Relaxed crystal structures

Ti4FeC5 (I4/m), relaxed in r2SCAN:
{"group": "I4/m", "cell": {"a": 6.744, "c": 4.323}, "sites": [["Fe", "2a", 0, 0, 0], ["Ti", "8h", 0.2015, 0.4009, 0], ["C", "2b", 0, 0, 0.5], ["C", "8h", 0.2962, 0.1009, 0]]}

TiFe2GaC2 (P63/mmc), relaxed in PBEsol:
{"group": "P6_3/mmc", "cell": {"a": 2.926, "c": 16.469}, "sites": [["Ti", "2a", 0, 0, 0], ["Ga", "2b", 0, 0, 0.25], ["Fe", "4f", "1/3", "2/3", 0.13], ["C", "4f", "2/3", "1/3", 0.0823]]}

TiMn2GaC2 (P63/mmc), relaxed in PBEsol:
{"group": "P6_3/mmc", "cell": {"a": 2.918, "c": 17.136}, "sites": [["Ti", "2a", 0, 0, 0], ["Ga", "2b", 0, 0, 0.25], ["Mn", "4f", "1/3", "2/3", 0.1309], ["C", "4f", "2/3", "1/3", 0.0779]]}

TiMn2SiC2 (P63/mmc), relaxed in r2SCAN:
{"group": "P6_3/mmc", "cell": {"a": 2.938, "c": 16.798}, "sites": [["Ti", "2a", 0, 0, 0], ["Si", "2b", 0, 0, 0.25], ["Mn", "4f", "1/3", "2/3", 0.1384], ["C", "4f", "2/3", "1/3", 0.078]]}

TiFe2ZnC2 (P63/mmc), relaxed in r2SCAN:
{"group": "P6_3/mmc", "cell": {"a": 2.899, "c": 17.244}, "sites": [["Ti", "2a", 0, 0, 0], ["Zn", "2b", 0, 0, 0.25], ["Fe", "4f", "1/3", "2/3", 0.1297], ["C", "4f", "2/3", "1/3", 0.0787]]}

TiFe2GaC2 (P63/mmc), relaxed in r2SCAN:
{"group": "P6_3/mmc", "cell": {"a": 2.944, "c": 16.833}, "sites": [["Ti", "2a", 0, 0, 0], ["Ga", "2b", 0, 0, 0.25], ["Fe", "4f", "1/3", "2/3", 0.1311], ["C", "4f", "2/3", "1/3", 0.08]]}

TiMn2C2 (P-3m1), relaxed in r2SCAN:
{"group": "P-3m1", "cell": {"a": 2.936, "c": 6.765}, "sites": [["Ti", "1a", 0, 0, 0], ["Mn", "2d", "1/3", "2/3", 0.3366], ["C", "2d", "2/3", "1/3", 0.1994]]}

TiMn2C2 (R-3m), relaxed in r2SCAN:
{"group": "R-3m", "cell": {"a": 2.941, "c": 20.452}, "sites": [["Ti", "3a", 0, 0, 0], ["Mn", "6c", 0, 0, 0.2209], ["C", "6c", 0, 0, 0.3992]]}
